Relaxed structures from a DFT study of these cases:
- (2,4-dimethylpentadienyl)(ethylcyclopentadienyl)ruthenium adsorbed on Si(100)-(2×1), with one H on each dimer atom
- the reaction Si-H* + Ru(EtCp)(dmpd) → Si-Ru(EtCp)* + Hdmpd (Ru(EtCp)(dmpd) = (2,4-dimethylpentadienyl)(ethylcyclopentadienyl)ruthenium) on Si(100)-(2×1), with one H on each dimer atom
- the reaction Si-H* + Ru(EtCp)(dmpd) → Si-Ru(dmpd)* + EtCpH (with further changes of bonds; Ru(EtCp)(dmpd) = (2,4-dimethylpentadienyl)(ethylcyclopentadienyl)ruthenium) on Si(100)-(2×1), with one H on each dimer atom

They can include metastable forms and reference structures, such as a clean host or a free molecule. Learned potentials proposed many of the starting structures, and made any amorphous part.

A slab (C14H44RuSi56), relaxed in r2SCAN+rVV10 with the first 32 atoms held:
115
Lattice="10.8715 0 0 0 10.8715 0 0 0 32.5" pbc="T T F"
H 0.806 0.806 6.006
H 6.239 0.804 6
H 1.912 1.912 6.006
H 7.35 1.914 6
H 3.524 3.524 6.006
H 8.957 3.522 6
H 4.63 4.63 6.006
H 10.068 4.632 6
H 0.804 6.239 6
H 6.242 6.242 6.006
H 7.348 7.348 6.006
H 1.914 7.35 6
H 3.522 8.957 6
H 8.959 8.959 6.006
H 4.632 10.068 6
H 10.066 10.066 6.006
Si 0 0 6.928
Si 5.436 0 6.928
Si 2.718 2.718 6.928
Si 8.154 2.718 6.928
Si 0 5.436 6.928
Si 5.436 5.436 6.928
Si 2.718 8.154 6.928
Si 8.154 8.154 6.928
Si 4.077 1.359 8.287
Si 9.513 1.359 8.287
Si 1.359 4.077 8.287
Si 6.795 4.077 8.287
Si 4.077 6.795 8.287
Si 9.513 6.795 8.287
Si 1.359 9.513 8.287
Si 6.795 9.513 8.287
Si 8.131 0.025 9.642
Si 5.458 2.696 9.644
Si 10.848 2.743 9.645
Si 8.179 5.413 9.645
Si 2.694 5.457 9.642
Si 0.024 8.128 9.644
Si 5.414 8.176 9.643
Si 2.741 10.85 9.644
Si 1.36 1.363 10.919
Si 4.073 4.076 10.919
Si 6.797 6.795 10.919
Si 9.513 9.514 10.913
Si 6.8 1.363 11.083
Si 9.515 4.079 11.089
Si 1.355 6.786 11.084
Si 4.078 9.513 11.081
Si 10.87 0.002 12.227
Si 2.714 2.722 12.242
Si 5.437 5.433 12.229
Si 8.158 8.156 12.233
Si 5.441 0.004 12.476
Si 8.158 2.722 12.49
Si 0 5.432 12.5
Si 2.716 8.146 12.473
Si 9.595 1.284 13.728
Si 4.01 1.435 13.72
Si 6.722 4.159 13.727
Si 4.15 6.716 13.715
Si 9.432 6.873 13.732
Si 6.87 9.442 13.719
Si 1.285 9.582 13.707
Si 1.432 3.993 13.753
Si 2.232 0.481 14.927
Si 4.935 3.224 14.944
Si 3.234 4.929 14.946
Si 7.633 5.958 14.943
Si 5.933 7.655 14.929
Si 10.362 8.674 14.931
Si 8.656 10.371 14.941
Si 0.53 2.173 14.954
H 2.605 0.095 16.322
H 5.308 2.844 16.341
H 2.881 5.321 16.341
H 7.996 5.623 16.35
H 5.554 8.033 16.326
H 10.749 8.331 16.331
H 8.282 10.744 16.341
H 0.178 2.473 16.37
H 10.363 4.67 16.495
H 8.95 3.567 16.897
H 0.364 6.175 16.989
C 10.747 5.26 17.318
H 8.459 7.893 17.663
H 7.474 3.486 17.94
C 8.546 3.666 17.897
C 0.447 4.67 18.487
H 0.398 8.16 18.486
C 8.491 7.405 18.627
H 2.577 4.633 18.703
H 6.553 6.306 18.683
H 9.753 10.132 18.74
H 1.88 6.245 18.768
Ru 9.336 5.4 18.937
C 9.282 3.239 19.04
C 1.723 5.21 19.073
C 10.63 3.666 19.237
C 7.474 6.58 19.176
C 10.782 8.355 19.446
H 0.468 10.461 19.442
C 10.443 9.845 19.537
C 9.566 7.494 19.578
H 8.7 1.379 19.926
C 8.619 2.45 20.135
H 7.556 2.69 20.185
H 0.222 3.373 20.175
H 1.727 5.161 20.164
H 0.629 8.084 20.223
C 7.895 6.148 20.467
H 9.967 10.077 20.492
C 9.182 6.713 20.716
H 9.067 2.642 21.112
H 7.337 5.51 21.135
H 9.767 6.592 21.616

A slab (C14H44RuSi56), relaxed in r2SCAN+rVV10 with the first 32 atoms held:
115
Lattice="10.8715 0 0 0 10.8715 0 0 0 32.5" pbc="T T F"
H 0.806 0.806 6.006
H 6.239 0.804 6
H 1.912 1.912 6.006
H 7.35 1.914 6
H 3.524 3.524 6.006
H 8.957 3.522 6
H 4.63 4.63 6.006
H 10.068 4.632 6
H 0.804 6.239 6
H 6.242 6.242 6.006
H 7.348 7.348 6.006
H 1.914 7.35 6
H 3.522 8.957 6
H 8.959 8.959 6.006
H 4.632 10.068 6
H 10.066 10.066 6.006
Si 0 0 6.928
Si 5.436 0 6.928
Si 2.718 2.718 6.928
Si 8.154 2.718 6.928
Si 0 5.436 6.928
Si 5.436 5.436 6.928
Si 2.718 8.154 6.928
Si 8.154 8.154 6.928
Si 4.077 1.359 8.287
Si 9.513 1.359 8.287
Si 1.359 4.077 8.287
Si 6.795 4.077 8.287
Si 4.077 6.795 8.287
Si 9.513 6.795 8.287
Si 1.359 9.513 8.287
Si 6.795 9.513 8.287
Si 8.131 0.023 9.644
Si 5.461 2.694 9.643
Si 10.847 2.743 9.644
Si 8.177 5.412 9.644
Si 2.695 5.459 9.643
Si 0.024 8.131 9.643
Si 5.415 8.175 9.645
Si 2.741 10.848 9.643
Si 1.357 1.361 10.915
Si 4.081 4.079 10.914
Si 6.796 6.792 10.921
Si 9.512 9.511 10.918
Si 6.799 1.361 11.085
Si 9.511 4.077 11.087
Si 1.357 6.794 11.083
Si 4.078 9.512 11.082
Si 10.869 0.003 12.23
Si 2.723 2.719 12.224
Si 5.437 5.433 12.238
Si 8.157 8.149 12.237
Si 5.441 -0.001 12.481
Si 8.152 2.721 12.492
Si 10.867 5.439 12.487
Si 2.719 8.151 12.48
Si 9.588 1.282 13.73
Si 4.005 1.436 13.715
Si 1.443 4.004 13.713
Si 6.718 4.156 13.738
Si 4.154 6.72 13.725
Si 9.431 6.868 13.739
Si 6.872 9.435 13.723
Si 1.283 9.587 13.713
Si 2.221 0.499 14.929
Si 0.53 2.204 14.918
Si 4.919 3.226 14.943
Si 3.222 4.933 14.944
Si 5.942 7.649 14.945
Si 10.37 8.666 14.94
Si 8.659 10.362 14.945
Si 7.639 5.942 14.966
H 2.59 0.129 16.329
H 0.184 2.586 16.315
H 5.267 2.838 16.343
H 2.84 5.307 16.339
H 5.558 8.034 16.336
H 10.771 8.308 16.333
H 8.267 10.73 16.337
H 8.002 5.555 16.363
H 10.65 5.252 16.495
H 8.871 2.506 16.692
H 7.284 3.074 17.346
C 8.315 2.836 17.566
C 10.687 5.316 17.574
H 10.319 1.101 17.947
H 9.405 7.088 18.005
H 1.135 3.595 18.144
C 0.517 4.428 18.447
H 6.505 4.355 18.354
C 10.03 6.289 18.371
H 9.135 0.116 18.796
C 9.669 1.071 18.823
C 8.689 2.213 18.793
Ru 9.224 4.302 18.894
C 7.12 4.773 19.139
H 6.854 5.798 19.388
H 10.29 1.087 19.721
C 10.322 6.005 19.742
C 0.294 4.849 19.797
C 8.244 2.741 20.045
C 7.576 3.988 20.241
H 2.991 4.71 20.412
H 9.981 6.576 20.594
H 8.651 2.269 20.936
H 1.046 3.196 20.898
C 0.948 4.279 21.014
C 2.328 4.896 21.259
H 2.25 5.977 21.388
C 7.506 4.529 21.644
H 7.538 5.619 21.634
H 0.306 4.446 21.883
H 6.561 4.236 22.112
H 2.792 4.478 22.154
H 8.322 4.161 22.268

A slab (C14H44RuSi56), relaxed in r2SCAN+rVV10 with the first 32 atoms held:
115
Lattice="10.8715 0 0 0 10.8715 0 0 0 32.5" pbc="T T F"
H 0.806 0.806 6.006
H 6.239 0.804 6
H 1.912 1.912 6.006
H 7.35 1.914 6
H 3.524 3.524 6.006
H 8.957 3.522 6
H 4.63 4.63 6.006
H 10.068 4.632 6
H 0.804 6.239 6
H 6.242 6.242 6.006
H 7.348 7.348 6.006
H 1.914 7.35 6
H 3.522 8.957 6
H 8.959 8.959 6.006
H 4.632 10.068 6
H 10.066 10.066 6.006
Si 0 0 6.928
Si 5.436 0 6.928
Si 2.718 2.718 6.928
Si 8.154 2.718 6.928
Si 0 5.436 6.928
Si 5.436 5.436 6.928
Si 2.718 8.154 6.928
Si 8.154 8.154 6.928
Si 4.077 1.359 8.287
Si 9.513 1.359 8.287
Si 1.359 4.077 8.287
Si 6.795 4.077 8.287
Si 4.077 6.795 8.287
Si 9.513 6.795 8.287
Si 1.359 9.513 8.287
Si 6.795 9.513 8.287
Si 8.129 0.024 9.643
Si 5.46 2.694 9.643
Si 10.848 2.742 9.645
Si 8.179 5.412 9.643
Si 2.695 5.458 9.643
Si 0.023 8.13 9.643
Si 5.414 8.177 9.645
Si 2.74 10.851 9.644
Si 1.357 1.361 10.92
Si 4.078 4.076 10.918
Si 6.798 6.793 10.917
Si 9.511 9.512 10.914
Si 6.795 1.361 11.085
Si 9.512 4.077 11.088
Si 1.358 6.793 11.083
Si 4.077 9.515 11.083
Si 10.865 0.001 12.23
Si 2.719 2.72 12.236
Si 5.441 5.433 12.232
Si 8.156 8.152 12.233
Si 5.436 0.002 12.485
Si 8.152 2.719 12.49
Si 0 5.437 12.489
Si 2.717 8.153 12.478
Si 9.587 1.282 13.729
Si 4.001 1.436 13.728
Si 1.438 4.005 13.73
Si 6.717 4.153 13.734
Si 4.158 6.722 13.714
Si 9.438 6.872 13.731
Si 6.872 9.436 13.721
Si 1.277 9.585 13.714
Si 2.209 0.496 14.933
Si 0.514 2.206 14.937
Si 3.229 4.943 14.942
Si 7.644 5.949 14.944
Si 5.94 7.651 14.942
Si 10.364 8.666 14.946
Si 8.656 10.363 14.945
Si 4.922 3.227 14.952
H 2.575 0.092 16.323
H 0.153 2.574 16.335
H 5.291 2.842 16.347
H 2.865 5.356 16.328
H 8.02 5.581 16.339
H 5.558 8.028 16.335
H 10.749 8.306 16.343
H 8.269 10.724 16.341
H 10.869 4.765 16.922
H 8.775 3.11 17.194
H 7.544 1.912 17.517
H 10.427 0.735 17.608
H 1.949 3.688 17.652
H 0.277 6.315 17.725
H 6.686 4.219 17.932
C 10.751 5.304 17.865
H 3.021 1.642 17.955
C 8.188 2.657 18.002
H 9.686 5.407 18.076
C 10.143 1.021 18.611
C 7.312 3.711 18.667
C 1.704 3.796 18.705
C 3.262 1.853 18.998
C 9.105 1.948 18.953
H 4.296 2.214 19.038
C 0.588 4.631 19.009
H 7.916 4.465 19.177
H 6.65 3.261 19.41
H 3.222 0.919 19.561
C 2.336 2.876 19.595
C 10.699 0.491 19.814
Ru 0.2 2.649 19.79
H 0.611 10.622 19.883
C 0.087 4.736 20.344
C 9.039 1.982 20.382
H 9.976 5.198 20.425
C 10.008 1.091 20.915
H 8.376 2.602 20.965
C 1.997 2.843 20.981
H 0.735 4.985 21.174
H 2.345 1.962 21.515
H 2 3.737 21.586
H 10.188 0.902 21.962

A slab (C14H44RuSi56), relaxed in r2SCAN+rVV10 with the first 32 atoms held:
115
Lattice="10.8715 0 0 0 10.8715 0 0 0 32.5" pbc="T T F"
H 0.806 0.806 6.006
H 6.239 0.804 6
H 1.912 1.912 6.006
H 7.35 1.914 6
H 3.524 3.524 6.006
H 8.957 3.522 6
H 4.63 4.63 6.006
H 10.068 4.632 6
H 0.804 6.239 6
H 6.242 6.242 6.006
H 7.348 7.348 6.006
H 1.914 7.35 6
H 3.522 8.957 6
H 8.959 8.959 6.006
H 4.632 10.068 6
H 10.066 10.066 6.006
Si 0 0 6.928
Si 5.436 0 6.928
Si 2.718 2.718 6.928
Si 8.154 2.718 6.928
Si 0 5.436 6.928
Si 5.436 5.436 6.928
Si 2.718 8.154 6.928
Si 8.154 8.154 6.928
Si 4.077 1.359 8.287
Si 9.513 1.359 8.287
Si 1.359 4.077 8.287
Si 6.795 4.077 8.287
Si 4.077 6.795 8.287
Si 9.513 6.795 8.287
Si 1.359 9.513 8.287
Si 6.795 9.513 8.287
Si 8.134 0.018 9.639
Si 5.455 2.696 9.643
Si 10.849 2.744 9.642
Si 8.18 5.413 9.647
Si 2.692 5.46 9.642
Si 0.031 8.123 9.645
Si 5.41 8.179 9.64
Si 2.737 10.854 9.652
Si 1.36 1.378 10.929
Si 4.065 4.076 10.916
Si 6.789 6.795 10.913
Si 9.52 9.509 10.91
Si 6.795 1.353 11.07
Si 9.531 4.086 11.088
Si 1.365 6.789 11.096
Si 4.066 9.501 11.085
Si 0.004 0.001 12.226
Si 5.416 5.442 12.221
Si 8.162 8.147 12.221
Si 2.703 2.749 12.263
Si 8.162 2.715 12.454
Si 0.03 5.423 12.517
Si 2.729 8.132 12.508
Si 5.427 10.867 12.463
Si 9.591 1.293 13.707
Si 3.997 1.431 13.702
Si 6.708 4.135 13.664
Si 9.445 6.866 13.722
Si 6.869 9.438 13.692
Si 1.278 9.582 13.722
Si 1.486 4.041 13.824
Si 4.138 6.666 13.766
Si 2.212 0.502 14.932
Si 0.509 2.205 14.939
Si 4.934 3.218 14.897
Si 7.642 5.906 14.887
Si 5.974 7.629 14.899
Si 10.325 8.693 14.925
Si 8.634 10.389 14.912
Si 3.247 4.958 15.185
H 0.626 5.83 16.141
H 1.882 7.627 16.13
H 5.447 2.695 16.201
H 2.592 0.128 16.334
H 7.96 5.472 16.279
H 5.697 8.013 16.32
H 10.665 8.376 16.342
H 8.257 10.756 16.313
H 0.107 2.499 16.35
H 3.616 8.082 16.472
H 4.308 6.098 16.764
C 2.708 7.613 16.829
C 0.905 5.562 17.171
H 0.523 4.548 17.312
Ru 3.047 5.549 17.542
H 9.116 6.767 17.526
H 3.395 2.555 17.617
H 5.576 4.138 17.759
C 0.274 6.526 18.132
C 3.506 3.435 18.235
C 2.448 7.618 18.211
C 4.664 4.266 18.317
C 9.68 6.438 18.405
H 0.673 3.087 18.608
H 9.366 5.409 18.601
C 1.053 7.474 18.664
H 4.414 8.338 18.732
C 3.4 8.332 19.132
C 2.551 3.906 19.184
H 9.389 7.069 19.247
H 3.074 9.375 19.225
C 4.401 5.296 19.266
H 0.669 8.2 19.378
C 1.264 3.224 19.518
H 5.089 6.067 19.572
H 1.515 2.209 19.849
C 3.091 5.066 19.793
H 3.415 7.91 20.139
H 0.206 4.951 20.292
H 2.589 5.672 20.531
C 0.44 3.928 20.587
H 10.373 3.399 20.757
H 0.979 3.966 21.536

A slab (C14H44RuSi56), relaxed in r2SCAN+rVV10 with the first 32 atoms held:
115
Lattice="10.8715 0 0 0 10.8715 0 0 0 32.5" pbc="T T F"
H 0.806 0.806 6.006
H 6.239 0.804 6
H 1.912 1.912 6.006
H 7.35 1.914 6
H 3.524 3.524 6.006
H 8.957 3.522 6
H 4.63 4.63 6.006
H 10.068 4.632 6
H 0.804 6.239 6
H 6.242 6.242 6.006
H 7.348 7.348 6.006
H 1.914 7.35 6
H 3.522 8.957 6
H 8.959 8.959 6.006
H 4.632 10.068 6
H 10.066 10.066 6.006
Si 0 0 6.928
Si 5.436 0 6.928
Si 2.718 2.718 6.928
Si 8.154 2.718 6.928
Si 0 5.436 6.928
Si 5.436 5.436 6.928
Si 2.718 8.154 6.928
Si 8.154 8.154 6.928
Si 4.077 1.359 8.287
Si 9.513 1.359 8.287
Si 1.359 4.077 8.287
Si 6.795 4.077 8.287
Si 4.077 6.795 8.287
Si 9.513 6.795 8.287
Si 1.359 9.513 8.287
Si 6.795 9.513 8.287
Si 8.13 0.026 9.643
Si 5.459 2.696 9.644
Si 10.848 2.74 9.644
Si 8.177 5.411 9.644
Si 2.696 5.459 9.643
Si 0.024 8.13 9.643
Si 5.413 8.176 9.644
Si 2.741 10.849 9.644
Si 1.358 1.358 10.919
Si 4.077 4.077 10.918
Si 6.794 6.793 10.918
Si 9.514 9.515 10.913
Si 6.797 1.363 11.084
Si 9.511 4.074 11.086
Si 1.359 6.793 11.083
Si 4.078 9.513 11.084
Si 10.87 0 12.236
Si 2.717 2.719 12.233
Si 5.435 5.435 12.238
Si 8.155 8.157 12.225
Si 5.439 0.003 12.482
Si 8.154 2.717 12.493
Si 0 5.432 12.482
Si 2.717 8.153 12.482
Si 9.588 1.277 13.735
Si 4.001 1.435 13.722
Si 1.433 3.998 13.727
Si 6.718 4.155 13.735
Si 4.149 6.719 13.727
Si 9.438 6.874 13.713
Si 6.876 9.44 13.718
Si 1.284 9.586 13.723
Si 2.216 0.502 14.941
Si 0.513 2.201 14.942
Si 4.92 3.228 14.943
Si 3.218 4.931 14.949
Si 7.641 5.965 14.929
Si 5.936 7.66 14.935
Si 10.37 8.652 14.941
Si 8.667 10.351 14.949
H 2.595 0.127 16.336
H 0.143 2.564 16.338
H 5.281 2.851 16.342
H 2.839 5.303 16.345
H 8.027 5.621 16.325
H 5.565 8.046 16.329
H 10.745 8.266 16.334
H 8.297 10.703 16.349
H 8.385 3.557 16.923
H 10.383 4.996 16.968
H 6.735 1.535 17.536
H 5.486 5.001 17.573
C 8.49 2.895 17.77
C 10.497 5.187 18.038
C 7.614 1.822 18.092
H 6.583 6.273 18.136
H 0.486 5.846 18.165
H 0.694 3.362 18.422
C 5.742 5.64 18.421
H 9.602 5.715 18.377
H 4.878 6.287 18.61
C 9.511 2.963 18.767
C 10.686 3.89 18.814
H 4.782 3.223 18.998
C 8.082 1.193 19.285
C 6.041 4.81 19.639
C 9.251 1.914 19.703
H 7.656 0.324 19.761
Ru 7.519 3.231 19.784
C 5.382 3.558 19.842
H 0.045 4.109 19.86
H 7.599 6.166 20.199
C 7.088 5.255 20.501
H 9.854 1.691 20.572
H 4.956 3.287 20.798
H 9.547 5.639 21.373
C 7.719 4.487 21.522
C 7.188 3.218 21.91
C 9.03 4.979 22.071
H 6.147 3.106 22.178
H 9.685 4.139 22.308
H 7.853 2.609 22.518
H 8.865 5.532 23.002

A slab (C14H44RuSi56), relaxed in r2SCAN+rVV10 with the first 32 atoms held:
115
Lattice="10.8715 0 0 0 10.8715 0 0 0 32.5" pbc="T T F"
H 0.806 0.806 6.006
H 6.239 0.804 6
H 1.912 1.912 6.006
H 7.35 1.914 6
H 3.524 3.524 6.006
H 8.957 3.522 6
H 4.63 4.63 6.006
H 10.068 4.632 6
H 0.804 6.239 6
H 6.242 6.242 6.006
H 7.348 7.348 6.006
H 1.914 7.35 6
H 3.522 8.957 6
H 8.959 8.959 6.006
H 4.632 10.068 6
H 10.066 10.066 6.006
Si 0 0 6.928
Si 5.436 0 6.928
Si 2.718 2.718 6.928
Si 8.154 2.718 6.928
Si 0 5.436 6.928
Si 5.436 5.436 6.928
Si 2.718 8.154 6.928
Si 8.154 8.154 6.928
Si 4.077 1.359 8.287
Si 9.513 1.359 8.287
Si 1.359 4.077 8.287
Si 6.795 4.077 8.287
Si 4.077 6.795 8.287
Si 9.513 6.795 8.287
Si 1.359 9.513 8.287
Si 6.795 9.513 8.287
Si 8.131 0.024 9.645
Si 5.46 2.695 9.645
Si 10.848 2.74 9.642
Si 8.176 5.412 9.643
Si 2.695 5.459 9.644
Si 0.023 8.131 9.644
Si 5.413 8.178 9.642
Si 2.742 10.849 9.644
Si 1.357 1.358 10.916
Si 4.077 4.078 10.919
Si 6.795 6.796 10.916
Si 9.513 9.514 10.92
Si 6.796 1.359 11.087
Si 9.51 4.072 11.083
Si 1.36 6.795 11.084
Si 4.081 9.515 11.083
Si 0 0.001 12.237
Si 2.715 2.717 12.229
Si 5.436 5.44 12.233
Si 8.153 8.155 12.233
Si 8.155 2.714 12.492
Si 10.868 5.432 12.478
Si 2.722 8.157 12.481
Si 5.44 10.87 12.489
Si 9.588 1.276 13.738
Si 3.998 1.435 13.721
Si 1.429 3.998 13.719
Si 6.718 4.156 13.725
Si 4.154 6.725 13.725
Si 9.437 6.867 13.717
Si 6.877 9.435 13.733
Si 1.288 9.588 13.723
Si 2.214 0.506 14.946
Si 0.51 2.208 14.945
Si 4.91 3.241 14.924
Si 3.21 4.94 14.934
Si 7.647 5.947 14.941
Si 10.376 8.646 14.937
Si 5.943 7.649 14.951
Si 8.677 10.345 14.954
H 2.595 0.132 16.342
H 0.144 2.586 16.342
H 5.261 2.893 16.327
H 2.836 5.306 16.333
H 8.034 5.573 16.333
H 5.568 8.026 16.347
H 10.755 8.263 16.329
H 8.325 10.691 16.358
H 7.66 2.851 16.994
H 5.753 0.964 17.256
H 9.595 4.216 17.52
H 5.439 4.973 17.509
C 7.591 2.127 17.795
C 6.585 1.124 17.926
H 4.042 3.258 18.39
C 5.642 5.393 18.496
H 6.656 5.796 18.497
C 9.737 4.199 18.603
H 4.944 6.224 18.643
H 10.585 2.226 18.671
H 10.678 4.709 18.818
C 8.491 2.008 18.9
C 6.845 0.371 19.101
C 9.755 2.774 19.136
H 8.92 4.768 19.052
C 4.483 3.304 19.384
H 6.266 10.407 19.462
C 5.436 4.352 19.563
C 8.019 0.926 19.71
Ru 6.453 2.445 19.695
H 9.965 2.778 20.21
H 3.793 3.023 20.166
H 8.492 0.571 20.614
C 6.31 4.38 20.694
H 7.069 5.159 20.692
C 5.606 2.207 21.667
H 4.532 2.326 21.684
C 6.48 3.337 21.652
H 8.506 3.962 22.094
H 5.953 1.368 22.264
C 7.692 3.39 22.543
H 8.051 2.383 22.758
H 7.437 3.855 23.5

A slab (C7H32RuSi56), relaxed in r2SCAN+rVV10 with the first 32 atoms held:
96
Lattice="10.8715 0 0 0 10.8715 0 0 0 32.5" pbc="T T F"
H 0.806 0.806 6.006
H 6.239 0.804 6
H 1.912 1.912 6.006
H 7.35 1.914 6
H 3.524 3.524 6.006
H 8.957 3.522 6
H 4.63 4.63 6.006
H 10.068 4.632 6
H 0.804 6.239 6
H 6.242 6.242 6.006
H 7.348 7.348 6.006
H 1.914 7.35 6
H 3.522 8.957 6
H 8.959 8.959 6.006
H 4.632 10.068 6
H 10.066 10.066 6.006
Si 0 0 6.928
Si 5.436 0 6.928
Si 2.718 2.718 6.928
Si 8.154 2.718 6.928
Si 0 5.436 6.928
Si 5.436 5.436 6.928
Si 2.718 8.154 6.928
Si 8.154 8.154 6.928
Si 4.077 1.359 8.287
Si 9.513 1.359 8.287
Si 1.359 4.077 8.287
Si 6.795 4.077 8.287
Si 4.077 6.795 8.287
Si 9.513 6.795 8.287
Si 1.359 9.513 8.287
Si 6.795 9.513 8.287
Si 8.14 0.019 9.646
Si 5.48 2.686 9.638
Si 10.85 2.728 9.643
Si 8.179 5.407 9.628
Si 2.698 5.459 9.636
Si 5.411 8.177 9.638
Si 0.02 8.152 9.654
Si 2.708 10.86 9.668
Si 4.09 4.068 10.888
Si 6.788 6.775 10.895
Si 1.282 1.329 10.985
Si 9.516 9.535 10.957
Si 6.832 1.368 11.089
Si 9.511 4.067 11.055
Si 1.367 6.806 11.067
Si 4.081 9.522 11.073
Si 2.738 2.695 12.178
Si 5.434 5.427 12.223
Si 8.167 8.112 12.199
Si 10.738 0.046 12.41
Si 0.015 5.412 12.427
Si 8.191 2.728 12.505
Si 2.72 8.171 12.471
Si 5.47 10.868 12.459
Si 1.503 4.028 13.635
Si 4.017 1.415 13.675
Si 6.719 4.139 13.717
Si 4.17 6.742 13.699
Si 9.446 6.803 13.678
Si 6.898 9.407 13.673
Si 1.276 9.58 13.738
Si 9.525 1.446 14.028
Si 2.254 0.496 14.92
Si 0.663 2.282 14.918
Si 4.9 3.222 14.888
Si 3.238 4.956 14.892
Si 7.647 5.929 14.921
Si 5.965 7.645 14.916
Si 10.435 8.503 14.943
Si 8.681 10.105 15.049
Ru 8.155 1.12 16.092
H 2.645 0.157 16.323
H 0.576 2.763 16.325
H 5.175 2.831 16.295
H 2.83 5.293 16.29
H 8.038 5.597 16.325
H 5.592 8.019 16.313
H 10.815 8.08 16.326
H 9.524 3.651 16.893
H 5.352 10.619 16.888
C 8.961 2.824 17.295
H 6.898 3.622 17.341
C 7.58 2.811 17.542
H 10.53 1.245 17.667
C 9.491 1.534 17.673
C 5.405 10.61 17.98
C 7.206 1.52 18.06
C 8.405 0.753 18.189
H 5.118 1.864 18.201
H 6.112 9.829 18.264
H 4.422 10.336 18.367
C 5.839 1.102 18.505
H 8.481 10.628 18.597
H 5.829 1.092 19.602

A slab (C7H34RuSi56), relaxed in r2SCAN+rVV10 with the first 32 atoms held:
98
Lattice="10.8715 0 0 0 10.8715 0 0 0 32.5" pbc="T T F"
H 0.806 0.806 6.006
H 6.239 0.804 6
H 1.912 1.912 6.006
H 7.35 1.914 6
H 3.524 3.524 6.006
H 8.957 3.522 6
H 4.63 4.63 6.006
H 10.068 4.632 6
H 0.804 6.239 6
H 6.242 6.242 6.006
H 7.348 7.348 6.006
H 1.914 7.35 6
H 3.522 8.957 6
H 8.959 8.959 6.006
H 4.632 10.068 6
H 10.066 10.066 6.006
Si 0 0 6.928
Si 5.436 0 6.928
Si 2.718 2.718 6.928
Si 8.154 2.718 6.928
Si 0 5.436 6.928
Si 5.436 5.436 6.928
Si 2.718 8.154 6.928
Si 8.154 8.154 6.928
Si 4.077 1.359 8.287
Si 9.513 1.359 8.287
Si 1.359 4.077 8.287
Si 6.795 4.077 8.287
Si 4.077 6.795 8.287
Si 9.513 6.795 8.287
Si 1.359 9.513 8.287
Si 6.795 9.513 8.287
Si 8.136 0.023 9.641
Si 10.862 2.737 9.641
Si 2.699 5.446 9.641
Si 8.159 5.418 9.639
Si 0.018 8.149 9.639
Si 5.413 8.172 9.641
Si 5.46 2.697 9.653
Si 2.739 10.848 9.653
Si 1.371 1.37 10.941
Si 4.066 4.065 10.941
Si 6.778 6.792 10.934
Si 9.516 9.53 10.934
Si 9.511 4.083 11.045
Si 1.354 6.796 11.045
Si 6.822 1.365 11.082
Si 4.071 9.486 11.082
Si 8.155 8.153 12.235
Si 0.011 0.02 12.261
Si 2.731 2.705 12.3
Si 5.417 5.425 12.261
Si 10.832 5.476 12.422
Si 5.455 10.852 12.439
Si 8.216 2.721 12.478
Si 2.714 8.092 12.478
Si 4.057 1.379 13.713
Si 1.361 4.073 13.678
Si 6.775 4.145 13.688
Si 9.43 6.878 13.745
Si 6.864 9.443 13.704
Si 1.291 9.534 13.689
Si 9.654 1.341 13.798
Si 4.096 6.654 13.796
Si 2.288 0.386 14.894
Si 0.717 2.159 14.938
Si 5.052 3.147 14.893
Si 3.278 4.717 14.932
Si 7.605 5.968 14.925
Si 5.909 7.662 14.923
Si 10.34 8.702 14.925
Si 8.646 10.399 14.923
Ru 1.383 4.058 16.176
H 2.642 0.018 16.3
H 5.417 2.794 16.3
H 7.882 5.632 16.349
H 5.588 8.046 16.333
H 10.676 8.425 16.349
H 8.262 10.719 16.333
H 2.496 2.944 16.465
H 9.321 3.552 16.516
H 1.913 6.985 16.507
C 10.113 4.172 16.926
C 1.288 6.2 16.921
H 9.871 5.219 16.962
H 0.243 6.452 16.962
H 3.834 6.242 17.636
H 10.043 1.631 17.655
C 0.067 3.567 17.904
C 1.889 5.371 17.899
C 10.639 2.174 18.389
C 1.262 4.184 18.385
C 3.286 5.659 18.378
H 0.676 1.605 18.591
H 3.845 4.746 18.588
H 1.859 3.583 19.063
H 10.053 2.228 19.311
H 3.242 6.256 19.295

A molecule (C7H10), relaxed in r2SCAN+rVV10:
17
C7H10
H 1.654 1.941 -1.465
C 0.816 0.101 -0.693
C -0.164 0.11 0.234
C -1.231 -0.907 0.473
C -1.183 -2.104 -0.464
C -0.033 1.333 1.032
C 1.012 2.055 0.593
C 1.65 1.333 -0.551
H 0.995 -0.663 -1.436
H -1.165 -1.246 1.514
H -2.208 -0.414 0.397
H -0.233 -2.633 -0.374
H -1.293 -1.792 -1.504
H -1.984 -2.81 -0.239
H -0.693 1.595 1.85
H 1.357 3.002 0.982
H 2.704 1.1 -0.349
